Relaxed structures: F-43m ZnS(110) on Pnma YCuS2(100)

6 cells of ZnS(110) on 5 of YCuS2(100), with [1-10] along [011]; the film is strained by +3.6% and −3.5% in the plane and −0.6% along its normal. The learned potential PET-MAD placed the film on the substrate, for up to three pairs of terminations. DFT then relaxed up to 6 Å on each side of the interface, with the rest of the substrate held and the rest of the film rigid, and the same atoms of each slab alone.

The interface (30 Cu, 120 S, 30 Y and 60 Zn atoms), relaxed in r2SCAN+rVV10:
240
Lattice="3.9301 6.2292 0 -15.7203 6.2292 0 0 0 51.2" pbc="T T F"
S -8.839 4.713 6.62
S -4.909 4.713 6.62
S -0.979 4.713 6.62
S 2.951 4.713 6.62
S -8.839 10.943 6.62
Y -14.735 6.043 7.676
Y -10.805 6.043 7.676
Y -6.875 6.043 7.676
Y -2.945 6.043 7.676
Y 0.986 6.043 7.676
Cu -8.83 3.858 8.725
Cu -4.9 3.857 8.725
Cu -0.97 3.857 8.725
Cu -12.76 10.087 8.725
Cu -8.83 10.087 8.725
S -0.983 1.51 8.828
S -12.773 7.739 8.828
S -8.843 7.739 8.828
S -4.913 7.739 8.828
S -0.983 7.739 8.828
S -10.805 4.642 9.937
S -6.875 4.642 9.937
S -2.945 4.642 9.937
S 0.985 4.642 9.937
S -10.805 10.871 9.937
Cu -2.947 2.311 9.952
Cu 0.983 2.311 9.952
Cu -10.807 8.54 9.952
Cu -6.877 8.54 9.952
Cu -2.947 8.54 9.952
Y -12.772 6.208 11.161
Y -8.842 6.207 11.161
Y -4.912 6.208 11.161
Y -0.982 6.208 11.161
Y 2.949 6.207 11.161
S -2.948 1.491 12.093
S -14.738 7.721 12.093
S -10.808 7.721 12.093
S -6.878 7.721 12.093
S -2.948 7.721 12.093
S -8.843 4.606 13.324
S -4.913 4.606 13.324
S -0.983 4.606 13.324
S -12.773 10.835 13.324
S -8.843 10.835 13.324
Y -6.878 3.086 14.265
Y -2.948 3.086 14.265
Y 0.982 3.086 14.265
Y -10.808 9.316 14.265
Y -6.878 9.316 14.265
Cu -12.773 5.463 15.44
Cu -8.843 5.463 15.44
Cu -4.913 5.463 15.44
Cu -0.983 5.463 15.44
Cu 2.948 5.463 15.44
S -0.983 1.57 15.544
S -12.773 7.799 15.544
S -8.843 7.799 15.544
S -4.913 7.799 15.544
S -0.982 7.799 15.544
S -10.808 4.659 16.572
S -6.878 4.659 16.572
S -2.948 4.659 16.572
S 0.983 4.659 16.572
S -10.808 10.888 16.572
Cu -14.738 6.995 16.676
Cu -10.808 6.995 16.676
Cu -6.878 6.995 16.676
Cu -2.948 6.995 16.676
Cu 0.983 6.995 16.676
Y -4.913 3.143 17.852
Y -0.982 3.143 17.852
Y -12.773 9.372 17.852
Y -8.843 9.372 17.852
Y -4.913 9.372 17.852
S -2.948 1.623 18.792
S 0.982 1.623 18.792
S -10.808 7.852 18.792
S -6.878 7.852 18.792
S -2.948 7.852 18.792
S -8.843 4.738 20.023
S -4.913 4.738 20.023
S -0.982 4.738 20.023
S 2.948 4.738 20.023
S -8.843 10.967 20.023
Y -6.866 6.248 20.926
Y 1.009 6.24 20.943
Y -10.859 6.277 20.942
Y -2.963 6.249 20.953
Y -14.722 6.274 21.011
S -0.997 7.828 22.024
S -8.799 7.868 22.003
Cu -8.855 3.836 22.116
Cu -12.784 10.094 22.127
S -0.96 1.597 22.249
Cu -0.98 3.92 22.157
Cu -4.904 3.969 22.153
S -12.783 7.755 22.247
Cu -8.863 10.248 22.182
S -4.968 7.756 22.349
Cu -10.753 8.739 22.988
Cu -3.009 2.433 23.116
Cu -2.893 8.656 23.126
Cu 1.027 2.366 23.34
S -10.835 4.667 23.328
S -6.861 4.735 23.291
S 1.043 4.721 23.344
S -2.99 4.767 23.299
Cu -6.967 8.581 23.389
S -10.8 11.037 23.369
Y -8.898 6.358 24.171
Y -0.938 6.353 24.299
Y 2.797 6.52 24.644
Y -5.042 6.327 24.758
S -10.793 7.873 25.047
Y -12.638 5.947 25.086
S -2.88 7.747 25.213
S -3.164 1.821 25.262
S -14.571 7.657 25.473
S -7.171 7.77 25.549
Zn -9.275 7.835 27.059
S -9.352 10.143 27.255
S -0.191 3.843 27.388
S -6.736 3.854 27.427
S 2.239 6.533 27.543
Zn 0.221 1.589 27.613
S -11.202 6.531 27.618
S -4.63 6.601 27.579
Zn -2.675 7.816 27.589
Zn 1.855 4.392 28.036
Zn -4.704 4.423 28.089
Zn -7.335 10.588 28.125
Zn -3.03 1.21 29.236
S -8.052 6.874 29.211
Zn -1.158 4.531 29.335
S -1.343 6.849 29.273
Zn -10.339 10.751 29.294
Zn -7.731 4.585 29.35
S -14.426 6.824 29.419
Zn -5.838 7.398 29.382
S -3.229 3.527 29.476
Zn -12.223 7.418 29.472
S -12.398 9.736 29.47
S -5.857 9.728 29.506
S -6.605 3.669 31.238
S -0.039 3.673 31.241
S 1.93 6.734 31.247
Zn -8.958 7.564 31.22
Zn -2.429 7.567 31.229
S -9.226 9.895 31.212
Zn 0.15 1.345 31.289
Zn -10.976 4.402 31.317
Zn -4.425 4.409 31.312
Zn 2.145 4.424 31.301
S -11.105 6.712 31.347
S -4.601 6.724 31.265
Zn -3.091 1.312 33.154
S -3.294 3.634 33.153
Zn -7.676 4.427 33.154
Zn -1.126 4.427 33.154
S -14.429 6.748 33.153
S -7.879 6.748 33.153
S -1.329 6.748 33.153
Zn -12.261 7.541 33.154
Zn -5.711 7.541 33.154
S -12.464 9.863 33.153
S -5.914 9.863 33.153
Zn -10.296 10.656 33.154
Zn 0.184 1.312 35.042
S -6.569 3.634 35.041
S -0.019 3.634 35.041
Zn -10.951 4.427 35.042
Zn -4.401 4.427 35.042
Zn 2.149 4.427 35.042
S -11.154 6.748 35.041
S -4.604 6.748 35.041
S 1.946 6.749 35.041
Zn -8.986 7.541 35.042
Zn -2.436 7.541 35.042
S -9.189 9.863 35.041
Zn -3.091 1.312 36.93
S -3.294 3.634 36.929
Zn -7.676 4.427 36.93
Zn -1.126 4.427 36.93
S -14.429 6.748 36.929
S -7.879 6.748 36.929
S -1.329 6.748 36.929
Zn -12.261 7.541 36.93
Zn -5.711 7.541 36.93
S -12.464 9.863 36.929
S -5.914 9.863 36.929
Zn -10.296 10.656 36.93
Zn 0.184 1.312 38.818
S -6.569 3.634 38.817
S -0.019 3.634 38.817
Zn -10.951 4.427 38.818
Zn -4.401 4.427 38.818
Zn 2.149 4.427 38.818
S -11.154 6.748 38.817
S -4.604 6.748 38.817
S 1.946 6.749 38.817
Zn -8.986 7.541 38.818
Zn -2.436 7.541 38.818
S -9.189 9.863 38.817
Zn -3.1 1.318 40.674
S -3.308 3.642 40.722
Zn -7.685 4.433 40.674
Zn -1.135 4.433 40.674
S -14.444 6.757 40.722
S -7.894 6.757 40.722
S -1.343 6.757 40.722
Zn -12.27 7.547 40.674
Zn -5.72 7.547 40.674
S -12.479 9.871 40.722
S -5.929 9.871 40.722
Zn -10.305 10.662 40.674
S -6.569 3.631 42.567
S -0.018 3.632 42.567
S -11.153 6.746 42.567
S -4.603 6.746 42.567
S 1.947 6.746 42.567
S -9.188 9.861 42.567
Zn 0.187 1.304 42.677
Zn -10.948 4.418 42.677
Zn -4.398 4.418 42.677
Zn 2.152 4.418 42.677
Zn -8.983 7.533 42.677
Zn -2.433 7.533 42.677
Zn -3.398 1.541 44.008
Zn -7.983 4.655 44.008
Zn -1.433 4.655 44.008
Zn -12.568 7.77 44.008
Zn -6.018 7.77 44.008
Zn -10.603 10.885 44.008
S -3.357 3.693 44.597
S -14.492 6.807 44.597
S -7.942 6.807 44.597
S -1.392 6.807 44.597
S -12.527 9.922 44.597
S -5.977 9.922 44.597

The strained slab of F-43m ZnS(110) alone (60 S and 60 Zn atoms), relaxed in r2SCAN+rVV10:
120
Lattice="3.9301 6.2292 0 -15.7203 6.2292 0 0 0 30.24" pbc="T T F"
S -6.637 3.701 6.509
S -0.086 3.701 6.508
S -11.223 6.817 6.507
S -4.672 6.816 6.507
S 1.878 6.815 6.508
S -9.258 9.931 6.508
Zn -0.13 1.55 7.096
Zn -11.266 4.666 7.098
Zn -4.715 4.664 7.097
Zn 1.835 4.665 7.096
Zn -9.3 7.78 7.097
Zn -2.749 7.78 7.097
Zn -3.09 1.313 8.429
Zn -7.675 4.428 8.43
Zn -1.125 4.427 8.429
Zn -12.261 7.542 8.43
Zn -5.71 7.542 8.429
Zn -10.297 10.657 8.43
S -3.297 3.642 8.54
S -14.432 6.756 8.539
S -7.881 6.757 8.54
S -1.332 6.756 8.54
S -12.467 9.871 8.54
S -5.916 9.87 8.54
Zn 0.169 1.327 10.429
S -6.59 3.653 10.386
S -0.04 3.652 10.386
Zn -10.965 4.441 10.43
Zn -4.416 4.441 10.43
Zn 2.135 4.441 10.429
S -11.175 6.767 10.385
S -4.625 6.767 10.386
S 1.925 6.767 10.385
Zn -9.001 7.556 10.429
Zn -2.451 7.556 10.429
S -9.21 9.881 10.386
Zn -3.096 1.318 12.29
S -3.299 3.64 12.289
Zn -7.681 4.433 12.29
Zn -1.131 4.433 12.29
S -14.434 6.754 12.289
S -7.884 6.754 12.289
S -1.334 6.754 12.289
Zn -12.266 7.547 12.29
Zn -5.716 7.547 12.29
S -12.469 9.869 12.289
S -5.919 9.869 12.289
Zn -10.301 10.662 12.29
Zn 0.179 1.318 14.178
S -6.574 3.64 14.177
S -0.024 3.64 14.177
Zn -10.956 4.433 14.178
Zn -4.406 4.433 14.178
Zn 2.144 4.433 14.178
S -11.159 6.754 14.177
S -4.609 6.754 14.177
S 1.942 6.754 14.177
Zn -8.991 7.547 14.178
Zn -2.441 7.547 14.178
S -9.194 9.869 14.177
Zn -3.096 1.318 16.066
S -3.299 3.64 16.065
Zn -7.681 4.433 16.066
Zn -1.131 4.433 16.066
S -14.434 6.754 16.065
S -7.884 6.754 16.065
S -1.334 6.754 16.065
Zn -12.266 7.547 16.066
Zn -5.716 7.547 16.066
S -12.469 9.869 16.065
S -5.919 9.869 16.065
Zn -10.301 10.662 16.066
Zn 0.179 1.318 17.954
S -6.574 3.64 17.953
S -0.024 3.64 17.953
Zn -10.956 4.433 17.954
Zn -4.406 4.433 17.954
Zn 2.144 4.433 17.954
S -11.159 6.754 17.953
S -4.609 6.754 17.953
S 1.942 6.754 17.953
Zn -8.991 7.547 17.954
Zn -2.441 7.547 17.954
S -9.194 9.869 17.953
Zn -3.105 1.324 19.811
Zn -7.69 4.438 19.811
Zn -1.14 4.438 19.811
Zn -12.275 7.553 19.811
Zn -5.725 7.553 19.811
Zn -10.31 10.668 19.811
S -3.313 3.648 19.858
S -14.448 6.763 19.858
S -7.898 6.763 19.858
S -1.348 6.763 19.858
S -12.483 9.877 19.858
S -5.933 9.877 19.858
S -6.573 3.637 21.704
S -0.023 3.637 21.704
S -11.158 6.752 21.704
S -4.608 6.752 21.704
S 1.942 6.752 21.704
S -9.193 9.866 21.704
Zn 0.183 1.309 21.814
Zn -10.952 4.424 21.814
Zn -4.402 4.424 21.814
Zn 2.148 4.424 21.814
Zn -8.987 7.539 21.814
Zn -2.437 7.539 21.814
Zn -3.403 1.547 23.145
Zn -7.988 4.661 23.145
Zn -1.438 4.661 23.145
Zn -12.573 7.776 23.145
Zn -6.023 7.776 23.145
Zn -10.608 10.89 23.145
S -3.362 3.698 23.733
S -14.497 6.813 23.733
S -7.947 6.813 23.733
S -1.397 6.813 23.733
S -12.532 9.928 23.733
S -5.982 9.928 23.733
